Relaxed point defects in Pd7SnP2 (I4/mmm)

Each is one defect in a periodic cell, named by the atoms that it adds and removes. Nearby atoms may have rearranged, and its site needn't be the most stable one. Unless it was free, the lattice is the bulk crystal's, which may come from another functional.

One interstitial He atom (HeP4Pd14Sn2), relaxed in r2SCAN with the lattice free:
21
Lattice="3.9944 3.9777 -0.0043 3.992 -3.9756 -0.0247 -9.9444 9.9134 -9.9185" pbc="T T T"
Sn -3.939 7.9 -9.782
Sn -3.934 11.868 -9.803
Pd -1.95 7.882 -7.863
Pd -3.937 5.851 -7.809
Pd -5.913 7.899 -7.811
Pd -3.92 9.946 -7.816
P -1.94 5.885 -6.556
P -5.899 5.889 -6.545
He -3.915 7.982 -6.101
Pd -2.111 3.487 -4.808
Pd 0.514 1.998 -4.741
Pd 1.995 4.692 -4.55
Pd -0.69 6.048 -4.585
P -0.009 3.985 -3.368
P -0.005 0.015 -3.337
Pd 2.002 0.487 -2.152
Pd -0.483 1.999 -2.111
Pd 4.484 1.99 -2.094
Pd 1.992 3.485 -2.055
Pd 0.041 -0.005 -0.034
Pd 3.984 -0.035 -0.047

One interstitial F atom (FP18Pd63Sn9), relaxed in r2SCAN with the lattice free:
91
Lattice="-11.9984 0 0 5.9992 5.9992 9.7454 0 23.9968 19.4908" pbc="T T T"
Pd -7.998 2.015 2.012
Pd -4.02 2.003 2.019
Pd -0.042 2.015 2.012
P -8.022 3.996 3.341
P -4.02 3.996 3.335
P -0.018 3.996 3.341
Pd -10.019 3.996 4.831
Pd -6.006 3.996 4.834
Pd -2.033 3.996 4.834
P -10.019 6.008 6.309
P -6.015 5.992 6.328
P -2.025 5.992 6.328
Pd -8.02 5.994 7.629
Pd -4.02 5.994 7.645
Pd -0.019 5.994 7.629
Pd -6.017 7.997 7.629
Pd -2.023 7.997 7.629
Pd -10.019 7.99 7.665
Pd -6.025 6.001 9.699
Pd -2.015 6.001 9.699
Pd 1.979 5.98 9.696
Sn -8.02 7.996 9.695
Sn -4.02 7.998 9.699
Sn -0.02 7.996 9.695
Pd -10.019 9.996 9.708
Pd -6.004 9.996 9.696
Pd -2.036 9.996 9.696
Pd -4.02 13.913 11.746
Pd -4.02 9.996 11.77
Pd -0.014 9.996 11.765
Pd 3.973 9.996 11.765
Pd -6.041 11.977 11.757
Pd -1.999 11.977 11.757
Pd 1.979 11.989 11.765
Pd -8.038 13.974 11.757
Pd -0.002 13.974 11.757
P -6.06 13.955 13.075
P -1.98 13.955 13.075
P 1.979 13.997 13.087
F -4.02 15.995 13.179
Pd -6.04 11.977 14.566
Pd -1.999 11.977 14.566
Pd 1.979 11.982 14.579
Pd -4.02 13.93 14.619
Pd -8.037 13.974 14.566
Pd -0.002 13.974 14.566
Pd -10.019 15.995 14.576
Pd -6.085 15.995 14.619
Pd -1.955 15.995 14.619
P -8.008 15.995 16.054
P -4.02 15.995 16.122
P -0.032 15.995 16.054
Pd -6.026 15.995 17.41
Pd -2.014 15.995 17.41
Pd 1.979 15.995 17.37
Pd -8.022 17.994 17.374
Pd -4.02 18.001 17.41
Pd -0.018 17.994 17.374
Pd -10.019 19.996 17.391
Pd -6.019 19.997 17.374
Pd -2.021 19.997 17.374
Sn -6.019 17.994 19.44
Sn -2.02 17.994 19.44
Sn 1.979 17.993 19.444
Pd -8.014 19.989 19.444
Pd -4.02 20.01 19.441
Pd -0.025 19.989 19.444
Sn -6.018 21.994 19.444
Sn -2.022 21.994 19.444
Sn 1.979 21.994 19.472
Pd -4.02 21.994 21.515
Pd -0.102 21.994 21.491
Pd 4.061 21.994 21.491
Pd -6.001 24.015 21.503
Pd -2.039 24.015 21.503
Pd 1.979 24.076 21.491
P -4.02 23.991 22.832
P -0.06 24.034 22.82
P 4.019 24.034 22.82
Pd -6.002 24.015 24.312
Pd -2.038 24.015 24.312
Pd -7.998 26.011 24.312
Pd -4.02 26.007 24.324
Pd -0.041 26.011 24.312
Pd 1.979 24.059 24.365
P -6.015 25.998 25.819
P -2.025 25.998 25.819
P 1.979 25.982 25.8
Pd -6.018 27.993 27.136
Pd -2.022 27.993 27.136
Pd 1.979 27.993 27.115

One interstitial N atom (NP18Pd63Sn9), relaxed in r2SCAN with the lattice free:
91
Lattice="-12.0303 0 0 6.0151 6.0152 9.7327 0 24.0606 19.4654" pbc="T T T"
Pd 0.003 2.058 2.037
Pd -8.003 2.01 2.079
Pd -4.022 2.01 2.079
P -8.007 4.018 3.371
P -4.017 4.018 3.371
P 0.003 4.055 3.397
Pd -9.94 4.082 4.882
Pd -6.012 4.057 4.886
Pd -2.085 4.082 4.882
Pd -7.968 6.013 4.886
Pd -4.056 6.013 4.886
Pd 0.003 6.013 4.873
P -10.01 6.013 6.391
P -6.012 6.013 6.418
P -2.014 6.013 6.391
Pd -8.019 6.013 7.72
Pd -4.005 6.013 7.72
Pd 0.003 6.013 7.669
Pd -10.02 8.023 7.683
Pd -6.012 8.02 7.72
Pd -2.005 8.023 7.683
Sn -3.983 8.042 9.74
Sn 0.003 8.028 9.733
Sn 3.989 8.042 9.74
Pd -2.001 10.024 9.749
Pd 2.007 10.024 9.749
Pd -6.012 10.053 9.743
Sn -8.027 12.028 9.733
Sn -3.998 12.028 9.733
Pd -4 10.038 11.812
Pd 0.003 10.034 11.794
Pd 4.006 10.038 11.812
Pd -6.012 12.028 11.799
Pd -1.992 12.028 11.794
Pd 1.998 12.028 11.794
Pd -8.024 14.019 11.812
Pd -4 14.019 11.812
Pd 0.003 14.023 11.794
P -6.012 13.987 13.129
P -1.992 14.024 13.104
P 1.998 14.024 13.104
Pd -3.924 13.96 14.615
Pd 0.003 13.984 14.619
Pd 3.93 13.96 14.615
Pd -1.929 15.956 14.615
Pd 1.935 15.956 14.615
Pd 0.003 18.044 14.605
Pd -6.012 15.774 14.657
Pd -8.281 18.044 14.657
Pd -3.743 18.044 14.657
P -8.014 16.042 16.084
P -4.01 16.042 16.084
P 0.003 16.027 16.123
Pd -6.012 16.038 17.429
Pd -2.006 16.036 17.416
Pd 2.012 16.036 17.416
Pd -8.018 18.044 17.429
Pd -4.006 18.044 17.429
Pd 0.003 18.044 17.402
Pd -6.012 20.049 17.429
Pd -10.018 20.051 17.416
Pd -2.006 20.051 17.416
Sn -6.012 18.044 19.447
Pd -4.008 20.048 19.482
Pd 0.003 20.019 19.476
Pd 4.014 20.048 19.482
Sn -6.012 22.044 19.466
Sn -2.026 22.03 19.472
Sn 2.032 22.03 19.472
Pd -7.987 24.059 19.476
Pd -4.037 24.059 19.476
Pd 0.003 24.059 19.503
Pd -4.022 22.047 21.545
Pd 0.003 21.999 21.503
Pd 4.028 22.047 21.545
Pd -6.012 24.059 21.532
Pd -2.057 24.059 21.503
Pd 2.063 24.059 21.503
P 0.003 24.059 22.52
P -4.054 24.059 22.862
P 4.06 24.059 22.862
N 0.003 24.059 24.128
Pd -7.944 26.147 24.348
Pd -4.08 26.147 24.348
Pd 0.003 26.328 24.39
P -1.999 26.061 25.817
P 2.005 26.061 25.817
P -6.012 26.076 25.856
Pd -2.005 28.065 27.148
Pd 2.011 28.065 27.148
Pd -6.012 28.067 27.186

One interstitial C atom (CP18Pd63Sn9), relaxed in r2SCAN with the lattice free:
91
Lattice="-12.0398 0 0 6.0199 6.0199 9.73 0 24.0797 19.46" pbc="T T T"
Pd -8.023 2.009 2.025
Pd -4.016 2.007 2.075
Pd 0.01 2.007 2.075
P -8.023 4.012 3.329
P -4.023 4.012 3.374
P 0.017 4.012 3.374
Pd -9.985 4.012 4.849
Pd -6.061 4.012 4.849
Pd -8.023 5.974 4.849
Pd -2.003 4.012 4.888
Pd -4.076 5.953 4.879
Pd 0.07 5.953 4.879
P -10.025 6.014 6.369
P -6.021 6.014 6.369
P -2.003 5.995 6.382
Pd -8.023 6 7.676
Pd -4.025 5.993 7.679
Pd 0.019 5.993 7.679
Pd -10.003 8.01 7.679
Pd -6.043 8.01 7.679
Pd -2.003 7.95 7.768
Sn -4.045 7.99 9.748
Sn 0.039 7.99 9.748
Pd -2.003 10.032 9.679
Sn 4.017 8.013 9.75
Pd -9.973 10.032 9.756
Pd -6.073 10.032 9.756
Sn -8.023 12.051 9.75
Pd -4.006 10.032 11.755
Pd 0 10.032 11.755
Pd 4.017 10.032 11.831
Pd -6.01 12.038 11.805
Pd -2.003 12.035 11.755
Pd 2.004 12.038 11.805
Pd -8.023 14.04 11.755
Pd -4.009 14.039 11.805
Pd 0.002 14.039 11.805
P -2.003 14.032 13.104
P -6.03 14.059 13.108
P 2.024 14.059 13.108
Pd 4.017 13.832 14.538
Pd -5.803 16.052 14.538
Pd 1.796 16.052 14.538
Pd -3.944 13.979 14.609
Pd -0.062 13.979 14.609
Pd -2.003 16.052 14.618
P -8.023 16.052 15.375
P -3.986 16.052 16.112
P -0.021 16.052 16.112
C 4.017 16.052 17.076
Pd -2.003 16.052 17.417
Pd -3.984 18.074 17.409
Pd -0.023 18.074 17.409
Pd -10.045 20.091 17.409
Pd -6.001 20.091 17.409
Pd -2.003 20.084 17.406
Pd -5.941 16.052 17.498
Pd 1.935 16.052 17.498
Pd -8.023 18.134 17.498
Sn -5.981 18.094 19.478
Sn 1.975 18.094 19.478
Pd -8.023 20.122 19.486
Pd -4.009 20.066 19.461
Pd 0.003 20.066 19.461
Sn -6.004 22.072 19.48
Sn -2.003 22.072 19.481
Sn 1.998 22.072 19.48
Pd -8.023 24.022 19.486
Pd -4.009 24.078 19.461
Pd 0.003 24.078 19.461
Pd -4.015 22.072 21.485
Pd 0.009 22.072 21.485
Pd -6.017 24.085 21.535
Pd -2.003 24.084 21.485
Pd 2.011 24.085 21.535
Pd 4.017 22.072 21.561
P -3.996 24.065 22.838
P -0.01 24.065 22.838
P 4.017 24.091 22.834
Pd 2.076 24.145 24.339
Pd 5.957 24.145 24.339
Pd -2.003 24.292 24.268
Pd -8.023 26.13 24.309
Pd -4.076 26.151 24.339
Pd 0.07 26.151 24.339
P -6.021 26.09 25.829
P -2.003 26.109 25.842
P 2.015 26.09 25.829
Pd -6.035 28.092 27.136
Pd -2.003 28.092 27.147
Pd 2.029 28.092 27.136
